Relaxed surfaces of HfTeO5 (Cc)

Miller indices refer to the conventional cell with roughly a = 12.8 Å, b = 4.9 Å, c = 5.5 Å, beta = 104.3°. A slab's termination, or an adsorbate's site, needn't be the most stable one. Unless it was free, the lattice is the bulk crystal's, which may come from another functional.

A (31-1) slab (8 Hf, 40 O and 8 Te atoms), relaxed in r2SCAN with the first 20 atoms held:
56
Lattice="7.2701 0 0 1.2264 7.6594 0 0 0 26.7604" pbc="T T F"
O 5.267 3.007 11.343
O 4.152 0.417 11.662
O 1.904 4.591 11.743
O 0.879 2.013 12.133
O 7.889 7.043 12.614
O 4.574 5.204 12.669
Te 5.196 3.541 13.208
Te 1.528 3.562 13.239
O 6.976 4.23 13.192
O 3.346 2.755 13.255
O 3.326 7.632 13.505
O 5.67 1.761 13.695
Hf 0.281 0.502 13.901
Hf 3.898 0.514 13.919
O 2.14 4.992 14.345
O 1.025 2.402 14.665
O 6.047 6.576 14.745
O 5.022 3.998 15.136
O 3.536 1.368 15.617
O 1.447 7.188 15.671
O 2.661 3.936 7.031
O 6.354 4.351 7.114
Hf 4.481 4.129 7.805
Hf 0.852 3.94 7.925
O 1.057 1.764 8.279
O 5.01 2.458 8.655
O 1.197 5.649 8.847
O 4.047 0.002 9.267
O 3.997 5.181 9.322
O 7.631 3.392 9.876
O 6.506 0.783 10.234
Te 4.646 1.524 10.219
Te 1.041 1.649 10.168
O 2.852 2.313 10.239
O 6.405 5.702 10.549
O 2.73 7.476 10.545
Hf 0.989 6.178 10.833
Hf 4.563 6.284 10.83
O 3.853 6.217 16.14
Te 5.635 5.526 16.229
Te 2.083 5.562 16.227
O 7.5 4.753 16.36
O 6.219 1.922 16.492
O 2.521 3.798 16.849
Hf 4.41 2.51 16.92
Hf 0.694 2.623 16.87
O 1.758 0.916 17.247
O 6.121 6.947 17.47
O 5.218 4.362 17.618
O 1.891 6.158 18.063
O 4.358 1.572 18.741
Te 0.865 0.318 18.795
O 0.397 2.163 18.887
Te 5.803 7.482 19.281
O 7.716 7.556 19.725
O 3.466 7.589 19.911

A (100) slab (8 Hf, 40 O and 8 Te atoms), relaxed in r2SCAN with the first 20 atoms held:
56
Lattice="5.4882 0 0 0 9.5363 0 0 0 27.7792" pbc="T T F"
Te 5.432 1.167 12.205
Te 2.688 3.601 12.205
Te 5.432 5.935 12.205
Te 2.688 8.369 12.205
O 1.528 0.277 12.789
O 4.272 4.492 12.789
O 1.528 5.045 12.789
O 4.272 9.26 12.789
O 5.269 1.927 13.89
O 2.525 2.841 13.89
O 5.269 6.696 13.89
O 2.525 7.609 13.89
O 2.919 0.484 15.454
O 0.174 4.284 15.454
O 2.919 5.252 15.454
O 0.174 9.052 15.454
Hf 4.698 1.178 15.678
Hf 1.954 3.59 15.678
Hf 4.698 5.946 15.678
Hf 1.954 8.358 15.678
O 5.074 4.8 8.116
O 2.33 9.504 8.116
O 5.109 2.204 8.731
O 2.365 2.564 8.731
O 2.133 6.581 8.762
O 4.878 7.723 8.762
Hf 3.986 6.04 9.196
Hf 1.242 8.264 9.196
Hf 3.542 1.102 9.252
Hf 0.797 3.666 9.252
O 5.409 0.365 10.469
O 2.665 4.403 10.469
O 5.438 5.185 10.503
O 2.694 9.119 10.503
O 3.859 6.909 11.445
O 1.115 7.396 11.445
O 3.783 2.109 11.451
O 1.039 2.659 11.451
O 0.868 2.024 16.844
O 3.612 2.744 16.844
O 0.857 6.725 16.874
O 3.601 7.58 16.874
O 4.743 0.296 17.837
O 1.998 4.472 17.837
O 4.702 5.06 17.868
O 1.958 9.244 17.868
Te 0.882 1.226 18.541
Te 3.626 3.542 18.541
Te 0.887 5.991 18.658
Te 3.631 8.313 18.658
O 2.517 6.829 19.222
O 5.261 7.475 19.222
O 2.364 2.227 19.309
O 5.108 2.541 19.309
O 0.705 5.048 20.185
O 3.449 9.257 20.185
